Relaxed structures: Ti2Au3

In Ti2Au3, every Ti atom was replaced by Zr, Hf or Ta. Each began in the structure of Ti2Au3, and the atoms and the lattice relaxed within its symmetry.

Ti2Au3 (P4/nmm), spin-polarized, relaxed in r2SCAN (our DFT code):
{"group": "P4/nmm", "origin": 2, "cell": {"a": 3.389, "c": 14.674}, "sites": [["Au", "2c", 0.25, 0.25, 0.1476], ["Au", "2c", 0.25, 0.25, 0.5512], ["Au", "2c", 0.25, 0.25, 0.745], ["Ti", "2c", 0.25, 0.25, 0.3515], ["Ti", "2c", 0.25, 0.25, 0.9441]]}

Ti2Au3 (P4/nmm), spin-polarized, relaxed in BEEF-vdW (VASP):
{"group": "P4/nmm", "origin": 2, "cell": {"a": 3.424, "c": 14.929}, "sites": [["Au", "2c", 0.25, 0.25, 0.1459], ["Au", "2c", 0.25, 0.25, 0.5521], ["Au", "2c", 0.25, 0.25, 0.7451], ["Ti", "2c", 0.25, 0.25, 0.3512], ["Ti", "2c", 0.25, 0.25, 0.9459]]}

Ti2Au3 (P4/nmm), spin-polarized, relaxed in HSE06 (our DFT code):
{"group": "P4/nmm", "origin": 2, "cell": {"a": 3.366, "c": 14.828}, "sites": [["Au", "2c", 0.25, 0.25, 0.1475], ["Au", "2c", 0.25, 0.25, 0.5518], ["Au", "2c", 0.25, 0.25, 0.7453], ["Ti", "2c", 0.25, 0.25, 0.3512], ["Ti", "2c", 0.25, 0.25, 0.945]]}

Ti2Au3 (P4/nmm), spin-polarized, relaxed in vdW-DF2 (SIESTA):
{"group": "P4/nmm", "origin": 2, "cell": {"a": 3.467, "c": 15.625}, "sites": [["Au", "2c", 0.25, 0.25, 0.1423], ["Au", "2c", 0.25, 0.25, 0.5542], ["Au", "2c", 0.25, 0.25, 0.746], ["Ti", "2c", 0.25, 0.25, 0.3499], ["Ti", "2c", 0.25, 0.25, 0.9479]]}

Zr2Au3 (P4/nmm), relaxed in PBEsol (our DFT code):
{"group": "P4/nmm", "origin": 2, "cell": {"a": 3.531, "c": 15.01}, "sites": [["Au", "2c", 0.25, 0.25, 0.1569], ["Au", "2c", 0.25, 0.25, 0.5473], ["Au", "2c", 0.25, 0.25, 0.7421], ["Zr", "2c", 0.25, 0.25, 0.3536], ["Zr", "2c", 0.25, 0.25, 0.9372]]}

Zr2Au3 (P4/nmm), relaxed in HSE06 (our DFT code):
{"group": "P4/nmm", "origin": 2, "cell": {"a": 3.556, "c": 15.128}, "sites": [["Au", "2c", 0.25, 0.25, 0.1584], ["Au", "2c", 0.25, 0.25, 0.5474], ["Au", "2c", 0.25, 0.25, 0.7407], ["Zr", "2c", 0.25, 0.25, 0.3537], ["Zr", "2c", 0.25, 0.25, 0.9374]]}

Hf2Au3 (P4/nmm), relaxed in HSE06 (our DFT code):
{"group": "P4/nmm", "origin": 2, "cell": {"a": 3.527, "c": 15.098}, "sites": [["Au", "2c", 0.25, 0.25, 0.1585], ["Au", "2c", 0.25, 0.25, 0.5475], ["Au", "2c", 0.25, 0.25, 0.7406], ["Hf", "2c", 0.25, 0.25, 0.3534], ["Hf", "2c", 0.25, 0.25, 0.9386]]}

Ta2Au3 (P4/nmm), unstable to distortion according to a learned potential, relaxed in PBEsol (our DFT code):
{"group": "P4/nmm", "origin": 2, "cell": {"a": 3.415, "c": 14.64}, "sites": [["Au", "2c", 0.25, 0.25, 0.1534], ["Au", "2c", 0.25, 0.25, 0.5486], ["Au", "2c", 0.25, 0.25, 0.7487], ["Ta", "2c", 0.25, 0.25, 0.3508], ["Ta", "2c", 0.25, 0.25, 0.9499]]}

Ta2Au3 (P4/nmm), unstable to distortion according to a learned potential, relaxed in BEEF-vdW (VASP):
{"group": "P4/nmm", "origin": 2, "cell": {"a": 3.455, "c": 15.113}, "sites": [["Au", "2c", 0.25, 0.25, 0.152], ["Au", "2c", 0.25, 0.25, 0.5493], ["Au", "2c", 0.25, 0.25, 0.7485], ["Ta", "2c", 0.25, 0.25, 0.3503], ["Ta", "2c", 0.25, 0.25, 0.9518]]}

Ta2Au3 (P4/nmm), unstable to distortion according to a learned potential, relaxed in HSE06 (our DFT code):
{"group": "P4/nmm", "origin": 2, "cell": {"a": 3.425, "c": 14.803}, "sites": [["Au", "2c", 0.25, 0.25, 0.1542], ["Au", "2c", 0.25, 0.25, 0.5485], ["Au", "2c", 0.25, 0.25, 0.748], ["Ta", "2c", 0.25, 0.25, 0.351], ["Ta", "2c", 0.25, 0.25, 0.9509]]}

Ta2Au3 (P4/nmm), unstable to distortion according to a learned potential, relaxed in vdW-DF2 (SIESTA):
{"group": "P4/nmm", "origin": 2, "cell": {"a": 3.468, "c": 16.046}, "sites": [["Au", "2c", 0.25, 0.25, 0.1485], ["Au", "2c", 0.25, 0.25, 0.5514], ["Au", "2c", 0.25, 0.25, 0.7485], ["Ta", "2c", 0.25, 0.25, 0.3485], ["Ta", "2c", 0.25, 0.25, 0.9546]]}

Hf2Au3 (P4/nmm), held on the lattice of Ti2Au3, relaxed in r2SCAN (our DFT code):
{"group": "P4/nmm", "origin": 2, "cell": {"a": 3.389, "c": 14.674}, "sites": [["Au", "2c", 0.25, 0.25, 0.156], ["Au", "2c", 0.25, 0.25, 0.548], ["Au", "2c", 0.25, 0.25, 0.7432], ["Hf", "2c", 0.25, 0.25, 0.3526], ["Hf", "2c", 0.25, 0.25, 0.9401]]}

Hf2Au3 (P4/nmm), held on the lattice of Ti2Au3, relaxed in PBEsol (our DFT code):
{"group": "P4/nmm", "origin": 2, "cell": {"a": 3.369, "c": 14.487}, "sites": [["Au", "2c", 0.25, 0.25, 0.1556], ["Au", "2c", 0.25, 0.25, 0.5478], ["Au", "2c", 0.25, 0.25, 0.7439], ["Hf", "2c", 0.25, 0.25, 0.3525], ["Hf", "2c", 0.25, 0.25, 0.9404]]}

Hf2Au3 (P4/nmm), held on the lattice of Ti2Au3, relaxed in HSE06 (our DFT code):
{"group": "P4/nmm", "origin": 2, "cell": {"a": 3.366, "c": 14.829}, "sites": [["Au", "2c", 0.25, 0.25, 0.1576], ["Au", "2c", 0.25, 0.25, 0.5477], ["Au", "2c", 0.25, 0.25, 0.7426], ["Hf", "2c", 0.25, 0.25, 0.3529], ["Hf", "2c", 0.25, 0.25, 0.94]]}
